Relaxed structures from a DFT study of these cases:
- an inhibitor layer of acetic acid (bound by AcOH + NH2* → C2H3O2* + NH3) on amorphous Si3N4 with 4.3 NH2 and 4.3 NH per nm²
- a full inhibitor layer of acetic acid (bound by AcOH + NH2* → C2H3O2* + NH3) on amorphous Si3N4 with 4.3 NH2 and 4.3 NH per nm²

They can include metastable forms and reference structures, such as a clean host or a free molecule. Learned potentials proposed many of the starting structures, and made any amorphous part.

A slab (H28N46Si31), relaxed in r2SCAN+rVV10 with the first 39 atoms held:
105
Lattice="10.7284 0 0 0.5929 10.8538 0 0 0 27.5" pbc="T T F"
H 2.188 4.547 6
H 5.754 2.33 6.18
H 10.494 4.261 6.169
H 3.997 7.335 6.398
H 6.981 8.052 6.417
H 3.483 2.948 6.589
H 6.258 10.457 6.727
H 5.228 4.859 6.786
Si 1.007 4.577 6.898
H 1.956 8.568 7.009
H 10.335 1.802 7.178
N 3.734 6.919 7.282
Si 5.192 1.868 7.478
N 3.711 2.662 7.536
N 8.811 6.255 7.483
H 2.967 10.382 7.474
N 5.474 0.144 7.553
H 8.732 0.884 7.605
H 11.187 8.916 7.608
N 0.959 6.191 7.706
Si 7.428 7.49 7.714
N 8.138 0.096 7.828
Si 4.791 5.75 7.882
Si 2.231 7.385 7.867
N 10.335 8.554 8.019
N 1.193 3.546 8.275
Si 10.277 6.88 8.401
N 3.258 10.443 8.433
Si 10.619 2.415 8.501
N 6.178 6.616 8.522
Si 6.697 0.455 8.707
N 6.376 2.136 8.839
Si 2.889 3.427 8.774
Si 9.291 9.658 8.783
Si 8.696 4.95 8.914
N 7.897 8.588 8.904
N 9.094 3.269 8.985
N 3.942 4.813 9.137
N 2.371 7.853 9.543
Si 2.261 0.794 9.616
N 0.538 1.137 9.561
Si 3.485 9.261 9.629
Si 7.496 3.029 9.838
N 9.803 5.96 9.788
N 7.274 4.741 9.891
N 3.077 2.26 9.996
N 4.979 8.625 9.999
Si 6.638 8.917 10.039
Si 6.423 6.199 10.216
N 7.101 10.53 10.343
N 9.643 10.52 10.315
Si 3.916 5.099 10.822
N 3.425 10.558 10.807
Si 10.523 0.268 10.898
Si 1.962 7.07 11.101
N 7.036 7.589 11.098
N 5.012 6.284 11.249
N 2.29 5.348 11.266
N 7.786 2.46 11.458
Si 10.04 5.742 11.451
Si 8.422 10.338 11.51
Si 3.651 2.447 11.621
N 4.63 3.793 11.596
Si 4.699 7.945 11.615
N 0.963 9.683 11.611
N 10.531 4.113 11.833
N 11.108 7.057 11.759
N 3.032 7.995 12.141
N 4.739 1.268 12.238
N 10.478 1.355 12.27
Si 9.433 2.775 12.276
Si 4.376 10.706 12.262
Si 1.47 4.263 12.397
Si 10.635 8.577 12.423
N 8.957 8.863 12.375
Si 6.446 1.774 12.542
H 5.074 4.033 12.475
N 8.728 6.024 12.513
Si 7.919 7.508 12.541
N 2.223 2.693 12.58
N 5.261 9.278 12.587
Si 2.143 9.368 12.838
N 7.383 0.39 12.897
Si 1.267 1.398 13.224
H 8.587 5.322 13.232
N 2.942 10.832 13.316
H 5.773 9.124 13.449
H 7.851 10.674 13.721
N 6.192 2.839 13.855
N 8.999 3.205 13.906
N 0.858 8.815 13.876
N 1.623 4.98 13.955
N 7.031 7.636 14.032
H 1.315 5.935 14.063
H 6.881 3.495 14.183
H 6.365 6.898 14.233
H 8.533 2.458 14.412
H 5.329 2.823 14.37
H 9.845 3.419 14.426
H 0.962 8.151 14.628
H 1.359 4.412 14.748
N 0.781 1.83 14.831
H 7.619 7.762 14.845
H 10.732 1.275 15.171
H 1.539 1.729 15.496

A slab (C8H32N42O8Si31), relaxed in r2SCAN+rVV10 with the first 39 atoms held:
121
Lattice="10.7284 0 0 0.5929 10.8538 0 0 0 27.5" pbc="T T F"
H 2.188 4.547 6
H 5.754 2.33 6.18
H 10.494 4.261 6.169
H 3.997 7.335 6.398
H 6.981 8.052 6.417
H 3.483 2.948 6.589
H 6.258 10.457 6.727
H 5.228 4.859 6.786
Si 1.007 4.577 6.898
H 1.956 8.568 7.009
H 10.335 1.802 7.178
N 3.734 6.919 7.282
Si 5.192 1.868 7.478
N 3.711 2.662 7.536
N 8.811 6.255 7.483
H 2.967 10.382 7.474
N 5.474 0.144 7.553
H 8.732 0.884 7.605
H 11.187 8.916 7.608
N 0.959 6.191 7.706
Si 7.428 7.49 7.714
N 8.138 0.096 7.828
Si 4.791 5.75 7.882
Si 2.231 7.385 7.867
N 10.335 8.554 8.019
N 1.193 3.546 8.275
Si 10.277 6.88 8.401
N 3.258 10.443 8.433
Si 10.619 2.415 8.501
N 6.178 6.616 8.522
Si 6.697 0.455 8.707
N 6.376 2.136 8.839
Si 2.889 3.427 8.774
Si 9.291 9.658 8.783
Si 8.696 4.95 8.914
N 7.897 8.588 8.904
N 9.094 3.269 8.985
N 3.942 4.813 9.137
N 2.371 7.853 9.543
Si 2.258 0.796 9.614
N 0.538 1.139 9.562
Si 3.48 9.262 9.636
Si 7.493 3.033 9.835
N 9.8 5.96 9.785
N 7.271 4.74 9.884
N 3.08 2.264 9.993
N 4.978 8.644 10.029
Si 6.638 8.918 10.037
Si 6.422 6.199 10.214
N 7.108 10.53 10.344
N 9.645 10.513 10.317
Si 3.931 5.092 10.829
N 3.406 10.561 10.811
Si 10.52 0.269 10.901
Si 1.961 7.072 11.106
N 7.045 7.587 11.082
N 5.009 6.291 11.234
N 2.301 5.343 11.276
Si 10.03 5.751 11.448
N 7.76 2.463 11.46
Si 8.429 10.32 11.515
Si 3.662 2.454 11.611
N 4.654 3.797 11.638
Si 4.7 7.941 11.638
N 0.951 9.689 11.633
N 11.104 7.06 11.743
N 10.523 4.11 11.804
N 3.031 7.997 12.146
N 4.74 1.257 12.179
N 10.475 1.372 12.264
Si 9.412 2.784 12.301
Si 1.441 4.231 12.313
Si 4.368 10.706 12.257
Si 10.633 8.567 12.442
N 8.95 8.847 12.381
Si 6.44 1.721 12.486
N 8.712 6.002 12.501
Si 7.929 7.482 12.51
N 2.217 2.698 12.558
H 4.897 4.107 12.576
N 5.267 9.283 12.607
N 7.39 0.377 12.892
Si 2.132 9.36 12.852
Si 1.265 1.392 13.189
H 8.625 5.332 13.265
N 2.932 10.838 13.318
H 5.567 9.155 13.564
H 7.835 10.693 13.733
O 6.246 2.744 13.814
N 9.016 3.304 13.883
O 1.303 4.921 13.861
O 6.934 7.527 13.862
N 0.864 8.783 13.887
O 3.5 5.236 14.194
H 8.372 2.773 14.446
H 9.817 3.577 14.438
C 2.353 5.315 14.586
H 0.959 8.071 14.596
O 0.777 1.712 14.739
C 5.776 2.249 14.988
C 7.133 6.971 15.083
O 5.57 1.069 15.158
O 8.174 6.467 15.42
H 5.081 6.551 15.414
H 4.792 3.991 15.649
C 1.604 1.767 15.821
C 1.971 5.863 15.928
C 5.897 7.074 15.922
O 2.349 2.692 16.008
C 5.583 3.325 16.002
H 0.907 6.082 15.992
H 5.608 8.123 16.02
H 6.496 3.92 16.083
H 2.568 6.749 16.144
H 2.349 10.555 16.166
C 1.436 0.587 16.72
H 2.218 5.102 16.671
H 6.073 6.644 16.904
H 0.38 0.445 16.953
H 5.305 2.895 16.959
H 2.026 0.705 17.624
